Relaxed structures: P42/mnm MoO2(101) on Fm-3m Au(111)

1 cell of MoO2(101) on 4 of Au(111), with [010] along [1-21]; the film is strained by +3.7% and +2.5% in the plane and −2.0% along its normal. The learned potential PET-MAD placed the film on the substrate, for up to three pairs of terminations. DFT then relaxed up to 6 Å on each side of the interface, with the rest of the substrate held and the rest of the film rigid, and the same atoms of each slab alone.

The strained slab of P42/mnm MoO2(101) alone (10 Mo and 20 O atoms), relaxed in r2SCAN+rVV10:
30
Lattice="0 5.0357 0 -5.8147 0 0 0 0 24" pbc="T T F"
O -5.178 2.474 6.846
O -2.271 2.47 6.847
Mo -0.887 1.379 7.384
Mo -3.794 3.565 7.384
O -4.644 0.092 7.947
O -1.737 4.852 7.947
O -0.617 2.254 9.079
O -3.524 2.69 9.079
Mo -4.728 1.195 9.801
Mo -1.821 3.749 9.801
O -3.099 0.112 10.31
O -0.192 4.832 10.309
O -5.15 2.311 11.386
O -2.243 2.632 11.386
Mo -3.532 1.214 11.934
Mo -0.625 3.731 11.934
O -1.833 0.193 12.634
O -4.742 4.747 12.631
O -3.521 2.247 13.692
O -0.614 2.694 13.69
Mo -1.802 1.282 14.398
Mo -4.71 3.656 14.397
O -0.203 0.105 14.919
O -3.11 4.834 14.924
O -2.164 2.328 16.101
O -5.072 2.609 16.094
Mo -0.61 1.026 16.527
Mo -3.515 3.908 16.529
O -4.801 0.048 17.209
O -1.891 4.888 17.211
